Relaxed structures from a DFT study of interstitial H near the interface of SiO2 on the polar faces of 4H-SiC

They can include metastable forms and reference structures, such as a clean host or a free molecule. Learned potentials proposed many of the starting structures, and made any amorphous part.

A periodic cell (C91H9O63Si120, charge +1), relaxed in r2SCAN:
283
Lattice="11.0972 0 0 -0.4268 11.089 0 -0.8096 0.6209 25.9901" pbc="T T T"
C 4.068 4.625 0.47
C 4.938 1.632 0.634
C 3.177 7.622 0.593
C 10.858 0.105 0.75
C 7.972 1.033 0.722
C 1.892 2.375 0.746
C 7.054 3.87 0.743
C 0.969 5.291 0.694
C 6.17 6.858 0.665
C 8.284 9.02 0.684
C 2.325 10.554 0.743
C 10.023 3.043 0.772
C 9.19 6.059 0.799
C 0.191 8.283 0.789
C 5.315 9.827 0.753
Si 2.747 5.843 1.094
Si 3.631 2.889 1.213
Si 5.762 5.11 1.212
Si 6.604 2.162 1.329
Si 7.865 7.317 1.33
Si 4.89 8.097 1.261
Si 1.902 8.814 1.322
Si 7.047 10.316 1.252
Si 4.037 11.041 1.345
Si 1.465 0.653 1.365
Si 0.612 3.57 1.367
Si 8.753 4.308 1.372
Si -0.219 6.58 1.416
Si 9.99 9.495 1.362
Si 9.643 1.357 1.482
C 5.763 5.079 3.148
C 2.748 5.829 3.074
C 1.474 0.662 3.249
C 6.602 2.143 3.22
C 3.625 2.891 3.15
C 8.744 4.349 3.248
C 7.884 7.314 3.22
C 4.894 8.074 3.17
C 1.913 8.797 3.22
C 10.007 9.515 3.248
C 7.04 10.303 3.18
C 4.043 11.027 3.229
C 9.608 1.383 3.32
C 0.628 3.606 3.252
C -0.211 6.563 3.275
Si 4.484 6.315 3.473
Si 3.188 1.169 3.85
Si 5.312 3.361 3.827
Si 2.347 4.112 3.815
Si 7.464 5.593 3.84
Si 1.498 7.071 3.841
Si 6.609 8.567 3.829
Si 6.178 0.421 3.853
Si 0.216 1.889 3.914
Si 8.306 2.626 3.882
Si 10.453 4.837 3.884
Si 9.592 7.801 3.88
Si 3.608 9.305 3.855
Si 0.623 10.022 3.874
Si 8.734 10.746 3.891
H 3.897 6.716 5.001
C 6.172 0.418 5.747
C 5.311 3.381 5.727
C 2.345 4.13 5.735
C 7.437 5.597 5.73
C 1.501 7.064 5.748
C 6.588 8.566 5.733
C 3.186 1.173 5.754
C 0.203 1.895 5.789
C 8.298 2.63 5.762
C 10.441 4.848 5.763
C 9.585 7.805 5.764
C 3.614 9.3 5.756
C 0.626 10.025 5.769
C 8.728 10.753 5.773
C 4.423 6.374 5.911
Si 1.482 0.666 6.407
Si 9.581 1.394 6.389
Si 6.59 2.136 6.379
Si 3.611 2.89 6.391
Si 0.632 3.624 6.387
Si 8.728 4.357 6.374
Si 5.748 5.087 6.358
Si -0.223 6.575 6.377
Si 7.866 7.328 6.367
Si 4.904 8.128 6.447
Si 1.908 8.797 6.398
Si 10.012 9.531 6.402
Si 7.021 10.285 6.4
Si 4.039 11.033 6.394
Si 2.699 5.818 6.479
C 8.725 4.363 8.248
C 5.715 5.123 8.237
C 7.858 7.337 8.24
C 1.477 0.673 8.294
C 9.575 1.395 8.259
C 6.577 2.133 8.259
C 3.61 2.891 8.287
C 0.639 3.631 8.264
C 2.737 5.84 8.336
C -0.217 6.584 8.252
C 4.888 8.085 8.31
C 1.906 8.799 8.285
C 10.01 9.538 8.284
C 7.013 10.286 8.29
C 4.033 11.026 8.29
Si 6.988 3.864 8.846
Si 9.157 6.119 8.839
Si 7.873 0.925 8.926
Si 1.905 2.404 8.937
Si 10.033 3.109 8.862
Si 4.028 4.607 8.942
Si 1.03 5.345 8.949
Si 6.165 6.839 8.909
Si 3.181 7.577 8.95
Si 0.193 8.305 8.915
Si 8.295 9.052 8.915
Si 2.329 10.529 8.928
Si -0.667 11.27 8.918
Si 4.88 1.658 8.95
Si 5.31 9.804 8.953
C 10.044 3.101 10.72
C 6.978 3.856 10.694
C 9.156 6.125 10.686
C 7.874 0.929 10.834
C 1.902 2.415 10.84
C 4.034 4.614 10.84
C 1.04 5.346 10.845
C 6.162 6.834 10.8
C 3.187 7.575 10.844
C 0.189 8.3 10.803
C 8.291 9.051 10.808
C 5.307 9.795 10.847
C 2.323 10.529 10.813
C -0.672 11.28 10.808
C 4.875 1.657 10.875
Si 8.727 4.361 11.121
Si 1.467 0.68 11.427
Si 5.767 5.098 11.413
Si -0.266 6.568 11.423
Si 7.878 7.305 11.41
Si 1.89 8.807 11.442
Si 10.009 9.549 11.416
Si 9.582 1.431 11.47
Si 6.601 2.17 11.467
Si 3.596 2.905 11.519
Si 0.596 3.624 11.48
Si 2.757 5.848 11.479
Si 4.898 8.068 11.488
Si 7.018 10.287 11.462
Si 4.016 11.006 11.5
C 8.732 4.345 12.844
C 1.471 0.683 13.281
C 5.81 5.086 13.289
C -0.293 6.541 13.321
C 7.895 7.277 13.304
C 1.871 8.803 13.313
C 10.011 9.565 13.283
C 7.017 10.286 13.346
C 9.579 1.458 13.445
C 6.614 2.182 13.397
C 0.558 3.63 13.427
C 2.777 5.864 13.38
C 4.915 8.06 13.425
C 4.013 10.986 13.416
C 3.577 2.925 13.476
Si 7.631 5.444 13.822
Si 8.349 2.885 13.903
Si 10.189 4.798 13.875
Si 4.549 6.304 13.947
Si 1.414 7.079 13.921
Si 9.59 7.823 13.874
Si 0.612 10.052 13.908
Si 6.163 0.433 13.983
Si 3.158 1.152 13.982
Si 0.22 1.878 14.014
Si 5.342 3.417 13.983
Si 6.657 8.534 13.988
Si 8.724 10.785 13.953
Si 2.241 4.199 14.063
Si 3.55 9.222 14.054
C 8.713 4.412 15.17
H 1.252 7.154 15.367
O 9.532 7.958 15.504
O 6.045 0.436 15.596
O 2.954 1.034 15.612
O 5.504 3.627 15.614
O 4.787 6.166 15.575
O 6.984 8.574 15.619
O 0.666 10.22 15.553
O 8.73 10.531 15.584
O 0.426 1.667 15.672
O 1.985 4.482 15.676
O 3.32 8.944 15.668
Si 1.528 0.553 16.244
Si 8.482 9.021 16.158
H 8.692 4.452 16.255
Si 5.178 4.915 16.545
H 10.398 1.758 17.11
Si 2.389 5.133 17.116
O 2.433 6.749 17.111
Si 3.074 8.245 17.13
Si 6.216 0.748 17.159
O 7.442 1.787 17.314
O 3.87 4.568 17.428
O 6.269 5.282 17.672
O 8.75 8.973 17.724
O 4.881 1.453 17.763
O 4.539 8.175 17.795
O 1.222 11.512 17.843
O 6.078 10.404 17.875
O 10.007 1.528 17.965
O 2.087 9.109 18.079
O 1.485 4.573 18.335
Si 8.597 2.158 18.385
O 8.717 3.78 18.515
Si 5.574 9.065 18.645
O 8.946 6.487 18.701
Si 8.385 7.99 18.952
Si 1.472 10.328 18.951
O 6.773 8.065 19.058
Si 4.552 2.215 19.16
O 2.987 2.594 19.287
Si 5.88 5.04 19.27
O 5.482 3.485 19.43
Si 8.699 5.081 19.483
O 0.053 10.019 19.648
Si 1.873 3.692 19.654
H 4.83 5.937 19.745
O 8.142 1.46 19.776
O 4.843 9.553 19.987
O 7.229 5.232 20.146
O 0.521 2.986 20.205
O 2.494 10.668 20.185
O 4.961 1.163 20.311
O 9.04 8.587 20.291
O 9.803 4.873 20.639
Si 4.048 10.762 20.677
Si 10.082 9.701 20.815
O 2.427 4.649 20.875
Si 8.66 1.173 21.272
Si -0.525 3.603 21.291
O 9.247 10.996 21.31
O 9.507 2.483 21.732
O 1.047 6.707 21.739
O -0.233 9.043 22.077
O 7.348 0.93 22.213
Si 1.639 5.252 22.158
O 4.513 10.657 22.231
O 0.399 4.228 22.496
Si 0.187 7.646 22.737
Si 5.622 11.513 23.058
O 9.959 6.803 23.189
O 2.529 5.519 23.492
O 5.228 1.557 23.841
O 1.139 7.916 24.034
O 8.82 4.459 24.091
O 4.117 3.694 24.199
O 3.944 8.179 24.244
O 9.784 2.035 24.31
O 5.09 5.983 24.288
O 6.695 8.24 24.252
O 2.4 10.12 24.315
O 8.717 10.374 24.321
O 6.163 10.643 24.302
O 0.006 11.228 24.323
O 2.619 1.588 24.36
Si 9.585 5.876 24.447
Si 3.684 5.17 24.565
Si 4.077 2.201 24.734
Si 2.445 8.562 24.727
Si 5.335 7.511 24.778
Si 7.326 9.666 24.814
Si 1.505 11.317 24.885
Si 9.64 11.624 24.87
Si 8.807 3.118 25.03
O 7.46 2.128 25.317
O -0.101 5.646 25.264
O 8.556 6.767 25.344
H 0.998 3.006 25.64
H 6.287 4.463 25.638
H -0.639 8.858 25.683
H 4.478 10.476 25.651

A periodic cell (C91H9O63Si120, charge -1), relaxed in r2SCAN:
283
Lattice="11.0972 0 0 -0.4268 11.089 0 -0.8096 0.6209 25.9901" pbc="T T T"
C 4.057 4.595 0.409
C 3.152 7.667 0.547
C 4.938 1.642 0.633
C 6.215 6.88 0.61
C 7.962 1.047 0.735
C 7.031 3.905 0.743
C 1.003 5.312 0.699
C 8.286 9.032 0.687
C 5.304 9.818 0.748
C 2.322 10.572 0.743
C 10.853 0.119 0.759
C 1.885 2.386 0.757
C 10.018 3.062 0.781
C 9.2 6.071 0.814
C 0.185 8.296 0.798
Si 2.826 5.877 1.123
Si 3.629 2.909 1.202
Si 5.698 5.176 1.238
Si 6.598 2.196 1.334
Si 7.863 7.323 1.329
Si 4.874 8.041 1.273
Si 1.904 8.823 1.312
Si 7.026 10.319 1.254
Si 4.045 11.041 1.345
Si 1.464 0.668 1.373
Si 0.617 3.598 1.374
Si 8.727 4.326 1.379
Si -0.201 6.583 1.426
Si 9.985 9.503 1.37
Si 9.634 1.375 1.489
Si 4.43 6.334 2.996
C 2.652 5.82 3.101
C 6.593 2.151 3.231
C 3.62 2.913 3.157
C 5.776 5.066 3.168
C 7.864 7.319 3.228
C 4.889 8.132 3.184
C 1.91 8.802 3.223
C 7.035 10.309 3.186
C 4.033 11.043 3.234
C 1.47 0.669 3.258
C 9.599 1.39 3.329
C 0.615 3.606 3.261
C 8.736 4.359 3.261
C -0.232 6.578 3.288
C 9.999 9.523 3.257
Si 6.171 0.429 3.846
Si 3.189 1.189 3.844
Si 5.314 3.397 3.836
Si 2.332 4.135 3.82
Si 7.427 5.591 3.85
Si 6.576 8.57 3.828
Si 0.208 1.897 3.911
Si 8.294 2.638 3.882
Si 10.445 4.847 3.882
Si 1.491 7.067 3.85
Si 9.571 7.803 3.878
Si 3.614 9.304 3.855
Si 0.624 10.023 3.871
Si 8.723 10.752 3.888
H 4.432 6.372 4.899
C 2.344 4.131 5.748
C 6.587 8.566 5.747
C 6.17 0.42 5.754
C 3.184 1.178 5.761
C 0.2 1.899 5.796
C 8.296 2.635 5.773
C 5.311 3.387 5.755
C 10.442 4.852 5.774
C 7.44 5.6 5.758
C 1.494 7.077 5.761
C 9.581 7.81 5.773
C 3.608 9.305 5.769
C 0.622 10.031 5.777
C 8.723 10.758 5.78
C 4.456 6.351 5.983
Si 1.482 0.671 6.4
Si 9.578 1.398 6.384
Si 6.584 2.141 6.378
Si 3.613 2.898 6.39
Si 0.639 3.631 6.383
Si 8.727 4.364 6.375
Si 5.75 5.096 6.414
Si 2.735 5.841 6.44
Si -0.219 6.582 6.373
Si 7.861 7.33 6.369
Si 4.891 8.1 6.43
Si 1.908 8.8 6.394
Si 10.009 9.534 6.396
Si 7.014 10.281 6.394
Si 4.036 11.03 6.388
C 1.479 0.674 8.301
C 9.576 1.395 8.267
C 6.582 2.13 8.273
C 3.612 2.89 8.302
C 0.641 3.631 8.273
C 8.73 4.359 8.264
C 5.737 5.105 8.295
C 2.742 5.842 8.333
C -0.217 6.584 8.262
C 7.86 7.336 8.255
C 4.889 8.085 8.32
C 1.906 8.802 8.295
C 10.01 9.539 8.291
C 7.014 10.285 8.299
C 4.035 11.027 8.299
Si 9.159 6.117 8.841
Si 7.874 0.921 8.924
Si 4.882 1.657 8.949
Si 1.908 2.405 8.934
Si 10.038 3.109 8.861
Si 6.998 3.855 8.867
Si 4.032 4.61 8.943
Si 1.041 5.348 8.938
Si 6.165 6.837 8.916
Si 3.185 7.573 8.943
Si 0.195 8.304 8.912
Si 8.295 9.05 8.914
Si 5.31 9.799 8.949
Si 2.331 10.528 8.925
Si -0.665 11.27 8.915
C 10.048 3.097 10.729
C 6.987 3.846 10.72
C 9.158 6.122 10.697
C 7.877 0.925 10.844
C 1.905 2.413 10.848
C 1.043 5.345 10.85
C 6.165 6.833 10.816
C 0.19 8.298 10.81
C 8.293 9.049 10.816
C 2.325 10.528 10.821
C -0.669 11.277 10.815
C 4.879 1.655 10.887
C 4.036 4.612 10.854
C 3.189 7.573 10.851
C 5.309 9.793 10.855
Si 8.732 4.356 11.128
Si 1.47 0.678 11.426
Si 5.77 5.094 11.416
Si -0.263 6.565 11.421
Si 7.88 7.303 11.412
Si 1.892 8.804 11.439
Si 10.011 9.546 11.415
Si 9.585 1.428 11.468
Si 6.605 2.164 11.473
Si 3.598 2.903 11.518
Si 0.599 3.623 11.476
Si 2.759 5.847 11.477
Si 4.899 8.066 11.487
Si 7.02 10.284 11.462
Si 4.018 11.004 11.498
C 8.739 4.342 12.854
C 1.473 0.68 13.288
C 5.813 5.082 13.3
C -0.289 6.538 13.327
C 7.898 7.274 13.313
C 1.873 8.8 13.316
C 10.012 9.562 13.289
C 6.617 2.177 13.412
C 0.561 3.627 13.433
C 2.779 5.862 13.386
C 4.915 8.057 13.434
C 7.019 10.282 13.353
C 4.014 10.983 13.422
C 9.582 1.455 13.455
C 3.58 2.921 13.485
Si 7.634 5.441 13.828
Si 8.353 2.881 13.909
Si 10.194 4.796 13.88
Si 4.55 6.301 13.949
Si 1.417 7.077 13.921
Si 9.593 7.819 13.876
Si 0.614 10.048 13.909
Si 6.164 0.427 13.985
Si 3.159 1.149 13.984
Si 0.223 1.876 14.015
Si 5.343 3.413 13.988
Si 6.658 8.53 13.989
Si 8.726 10.781 13.955
Si 2.244 4.196 14.061
Si 3.551 9.219 14.054
C 8.717 4.409 15.179
H 1.255 7.153 15.368
O 9.535 7.954 15.509
O 6.043 0.419 15.602
O 2.955 1.029 15.618
O 5.499 3.621 15.624
O 4.78 6.163 15.583
O 6.983 8.568 15.625
O 0.666 10.215 15.558
O 8.73 10.525 15.591
O 0.427 1.663 15.679
O 1.988 4.477 15.678
O 3.316 8.943 15.673
Si 1.529 0.547 16.245
Si 8.481 9.014 16.158
H 8.696 4.449 16.265
Si 5.173 4.911 16.548
H 10.391 1.749 17.098
Si 2.385 5.127 17.116
O 2.427 6.744 17.12
Si 3.071 8.239 17.128
Si 6.212 0.738 17.161
O 7.437 1.778 17.315
O 3.866 4.569 17.437
O 6.262 5.276 17.68
O 8.742 8.96 17.726
O 4.876 1.443 17.762
O 4.539 8.162 17.789
O 1.223 11.503 17.845
O 6.075 10.396 17.882
O 10.002 1.523 17.955
O 2.09 9.102 18.085
O 1.472 4.562 18.324
Si 8.593 2.147 18.386
O 8.708 3.769 18.515
Si 5.565 9.056 18.645
O 8.932 6.474 18.703
Si 8.376 7.98 18.954
Si 1.467 10.319 18.957
O 6.764 8.056 19.061
Si 4.539 2.202 19.159
O 2.975 2.585 19.271
Si 5.871 5.027 19.276
O 5.472 3.471 19.427
Si 8.692 5.067 19.489
Si 1.861 3.683 19.648
O 0.041 10.007 19.635
O 8.14 1.446 19.772
H 4.824 5.923 19.753
O 4.817 9.54 19.975
O 0.508 2.974 20.189
O 7.221 5.215 20.15
O 2.481 10.658 20.195
O 4.944 1.149 20.306
O 9.033 8.575 20.288
O 9.799 4.858 20.636
Si 4.04 10.749 20.69
Si 10.079 9.686 20.817
O 2.419 4.639 20.855
Si 8.65 1.159 21.276
Si -0.527 3.589 21.294
O 9.24 10.983 21.294
O 9.503 2.469 21.72
O 1.024 6.68 21.718
O -0.228 9.026 22.059
O 7.332 0.921 22.196
Si 1.642 5.241 22.157
O 4.528 10.636 22.226
O 0.407 4.203 22.484
Si 0.193 7.63 22.739
Si 5.619 11.506 23.076
O 9.957 6.805 23.189
O 2.544 5.498 23.463
O 5.202 1.542 23.823
O 1.175 7.919 23.988
O 4.168 3.697 24.15
O 8.822 4.468 24.086
O 5.076 6.016 24.237
O 3.958 8.229 24.221
O 6.704 8.269 24.19
O 9.764 2.049 24.312
O 2.377 10.154 24.267
O 8.722 10.39 24.318
O 6.18 10.663 24.312
O 0.001 11.267 24.321
O 2.614 1.621 24.362
Si 9.579 5.886 24.465
Si 3.701 5.161 24.558
Si 4.08 2.222 24.74
Si 2.454 8.601 24.716
Si 5.346 7.534 24.755
Si 7.335 9.667 24.821
Si 1.503 11.343 24.89
Si 9.635 11.643 24.887
Si 8.795 3.136 25.047
O 7.45 2.142 25.32
O -0.105 5.665 25.26
O 8.538 6.772 25.347
H 6.285 4.482 25.639
H 4.469 10.495 25.648
H 0.986 3.019 25.653
H -0.65 8.866 25.693

A periodic cell (C91H9O63Si120, net moment 1 μB), relaxed in r2SCAN:
283
Lattice="11.0972 0 0 -0.4268 11.089 0 -0.8096 0.6209 25.9901" pbc="T T T"
C 4.064 4.631 0.489
C 4.932 1.633 0.637
C 3.171 7.624 0.612
C 7.96 1.04 0.727
C 1.886 2.381 0.749
C 0.97 5.298 0.71
C 6.161 6.86 0.684
C 8.275 9.025 0.692
C 2.318 10.562 0.741
C 10.851 0.11 0.753
C 10.012 3.05 0.775
C 7.033 3.889 0.769
C 9.184 6.065 0.806
C 0.179 8.286 0.785
C 5.303 9.818 0.766
Si 2.753 5.846 1.145
Si 3.626 2.897 1.223
Si 6.595 2.174 1.339
Si 5.737 5.129 1.285
Si 7.854 7.319 1.342
Si 4.882 8.085 1.31
Si 1.891 8.82 1.318
Si 7.032 10.32 1.259
Si 1.459 0.66 1.368
Si 0.605 3.578 1.372
Si 8.737 4.316 1.382
Si -0.223 6.583 1.426
Si 9.982 9.497 1.366
Si 4.033 11.041 1.351
Si 9.633 1.363 1.485
C 2.744 5.818 3.088
C 6.593 2.15 3.228
C 3.62 2.894 3.154
C 5.726 5.112 3.188
C 7.878 7.317 3.226
C 4.899 8.078 3.187
C 1.888 8.821 3.2
C 9.996 9.52 3.25
C 7.034 10.313 3.182
C 4.034 11.033 3.232
C 1.467 0.67 3.25
C 9.601 1.387 3.321
C 0.616 3.607 3.253
C 8.735 4.355 3.256
C -0.217 6.571 3.281
Si 3.185 1.175 3.847
Si 5.309 3.387 3.834
Si 2.339 4.118 3.809
Si 7.436 5.593 3.846
Si 4.434 6.352 3.811
Si 1.518 7.076 3.839
Si 6.597 8.571 3.825
Si 6.168 0.427 3.852
Si 0.208 1.895 3.912
Si 8.297 2.631 3.882
Si 10.446 4.845 3.883
Si 9.585 7.801 3.88
Si 3.602 9.291 3.852
Si 0.613 10.03 3.868
Si 8.725 10.751 3.889
H 3.168 7.519 4.566
C 6.169 0.416 5.748
C 5.312 3.378 5.738
C 2.341 4.123 5.727
C 7.442 5.594 5.741
C 4.458 6.336 5.738
C 6.59 8.565 5.73
C 3.183 1.172 5.754
C 0.199 1.897 5.789
C 8.296 2.63 5.765
C 10.441 4.847 5.765
C 1.484 7.07 5.758
C 9.582 7.807 5.765
C 3.607 9.307 5.762
C 0.619 10.03 5.768
C 8.723 10.754 5.773
Si 1.48 0.669 6.399
Si 9.578 1.395 6.383
Si 6.585 2.136 6.374
Si 3.612 2.892 6.382
Si 0.638 3.627 6.378
Si 8.726 4.359 6.37
Si 5.736 5.103 6.362
Si 2.759 5.836 6.392
Si -0.228 6.575 6.373
Si 7.863 7.326 6.36
Si 4.889 8.068 6.378
Si 1.901 8.802 6.396
Si 10.008 9.531 6.395
Si 7.014 10.278 6.391
Si 4.037 11.031 6.388
C 8.729 4.358 8.249
C 5.726 5.111 8.247
C 7.86 7.333 8.238
C 1.478 0.672 8.291
C 9.576 1.393 8.257
C 6.58 2.128 8.259
C 3.612 2.887 8.284
C 0.643 3.63 8.258
C 2.757 5.841 8.287
C -0.216 6.582 8.251
C 4.886 8.066 8.271
C 1.904 8.8 8.284
C 10.009 9.537 8.281
C 7.013 10.281 8.286
C 4.033 11.023 8.288
Si 6.992 3.858 8.842
Si 9.159 6.115 8.832
Si 7.873 0.919 8.917
Si 4.882 1.654 8.941
Si 1.908 2.403 8.926
Si 10.038 3.108 8.853
Si 4.033 4.609 8.923
Si 1.049 5.347 8.916
Si 6.164 6.832 8.894
Si 3.187 7.568 8.921
Si 0.194 8.303 8.906
Si 8.295 9.047 8.906
Si 5.308 9.787 8.925
Si 2.33 10.526 8.92
Si -0.666 11.268 8.91
C 10.049 3.098 10.716
C 6.983 3.85 10.694
C 9.159 6.122 10.682
C 7.876 0.925 10.829
C 1.905 2.412 10.834
C 4.036 4.611 10.831
C 1.049 5.345 10.827
C 6.164 6.832 10.792
C 3.19 7.57 10.828
C 0.19 8.298 10.797
C 8.293 9.047 10.802
C 5.307 9.787 10.831
C 2.325 10.527 10.809
C -0.67 11.277 10.803
C 4.878 1.653 10.872
Si 8.73 4.357 11.113
Si 1.47 0.678 11.417
Si 5.769 5.095 11.399
Si -0.261 6.564 11.407
Si 7.879 7.302 11.398
Si 1.894 8.802 11.428
Si 10.011 9.546 11.406
Si 7.018 10.282 11.448
Si 9.585 1.428 11.46
Si 6.604 2.166 11.458
Si 3.599 2.903 11.507
Si 0.601 3.624 11.464
Si 2.762 5.846 11.464
Si 4.899 8.063 11.472
Si 4.019 11.001 11.486
C 8.736 4.341 12.838
C 1.474 0.68 13.275
C 5.813 5.082 13.281
C -0.288 6.537 13.311
C 7.898 7.274 13.297
C 1.875 8.799 13.303
C 10.014 9.562 13.276
C 7.018 10.282 13.338
C 9.582 1.455 13.441
C 6.617 2.178 13.393
C 0.562 3.628 13.42
C 2.78 5.861 13.371
C 4.916 8.057 13.416
C 4.017 10.982 13.408
C 3.581 2.923 13.471
Si 7.633 5.441 13.812
Si 8.353 2.881 13.895
Si 10.193 4.796 13.865
Si 4.551 6.301 13.936
Si 1.418 7.076 13.909
Si 9.593 7.819 13.862
Si 0.615 10.048 13.898
Si 8.727 10.781 13.942
Si 6.166 0.43 13.974
Si 3.161 1.149 13.972
Si 0.224 1.877 14.004
Si 5.345 3.414 13.974
Si 6.659 8.53 13.977
Si 3.554 9.218 14.043
Si 2.245 4.197 14.054
C 8.716 4.41 15.163
H 1.257 7.151 15.356
O 9.535 7.953 15.494
O 0.669 10.216 15.546
O 6.052 0.433 15.59
O 2.958 1.03 15.605
O 5.507 3.624 15.607
O 4.788 6.165 15.566
O 6.985 8.57 15.611
O 8.731 10.526 15.576
O 0.429 1.664 15.666
O 1.992 4.481 15.671
O 3.324 8.944 15.661
Si 8.484 9.015 16.146
Si 1.531 0.549 16.234
H 8.695 4.451 16.249
Si 5.183 4.914 16.534
H 10.398 1.752 17.098
Si 2.396 5.132 17.11
O 2.439 6.748 17.107
Si 3.077 8.245 17.121
Si 6.218 0.748 17.152
O 7.443 1.787 17.315
O 3.877 4.568 17.422
O 6.274 5.282 17.663
O 8.753 8.967 17.713
O 4.881 1.455 17.753
O 4.541 8.176 17.79
O 1.225 11.509 17.835
O 6.078 10.406 17.872
O 10.01 1.528 17.955
O 2.09 9.107 18.073
O 1.495 4.578 18.335
Si 8.601 2.155 18.384
O 8.722 3.777 18.515
Si 5.576 9.066 18.64
O 8.949 6.485 18.699
Si 8.389 7.989 18.945
Si 1.476 10.327 18.946
O 6.777 8.065 19.051
Si 4.554 2.215 19.153
O 2.991 2.599 19.286
Si 5.883 5.039 19.26
O 5.489 3.483 19.419
Si 8.703 5.079 19.483
O 0.059 10.018 19.647
Si 1.879 3.7 19.658
H 4.833 5.934 19.733
O 8.152 1.454 19.774
O 4.846 9.551 19.983
O 7.23 5.232 20.139
O 0.525 2.992 20.2
O 2.5 10.669 20.177
O 4.967 1.161 20.299
O 9.045 8.588 20.282
O 9.804 4.871 20.64
Si 4.054 10.762 20.677
Si 10.088 9.697 20.817
O 2.431 4.652 20.88
Si 8.663 1.169 21.275
Si -0.519 3.603 21.295
O 9.25 10.991 21.307
O 9.514 2.48 21.726
O 1.048 6.701 21.748
O -0.229 9.034 22.074
O 7.346 0.931 22.207
Si 1.648 5.252 22.174
O 4.518 10.662 22.227
O 0.406 4.222 22.497
Si 0.192 7.641 22.752
Si 5.621 11.521 23.066
O 9.96 6.802 23.195
O 2.531 5.515 23.505
O 5.22 1.569 23.828
O 1.142 7.916 24.041
O 8.827 4.462 24.09
O 4.112 3.7 24.21
O 9.764 2.034 24.311
O 5.084 5.989 24.296
O 3.939 8.182 24.257
O 6.68 8.247 24.265
O 2.386 10.117 24.319
O 8.71 10.376 24.325
O 6.163 10.653 24.304
O -0.001 11.242 24.32
O 2.621 1.587 24.354
Si 9.584 5.879 24.461
Si 3.684 5.176 24.597
Si 4.075 2.206 24.743
Si 5.325 7.512 24.807
Si 2.443 8.562 24.754
Si 7.318 9.669 24.828
Si 1.5 11.322 24.89
Si 9.633 11.627 24.878
Si 8.796 3.124 25.037
O 7.443 2.143 25.318
O -0.1 5.662 25.272
O 8.544 6.764 25.347
H 0.995 3.014 25.644
H 6.255 4.497 25.665
H -0.66 8.856 25.68
H 4.462 10.458 25.663
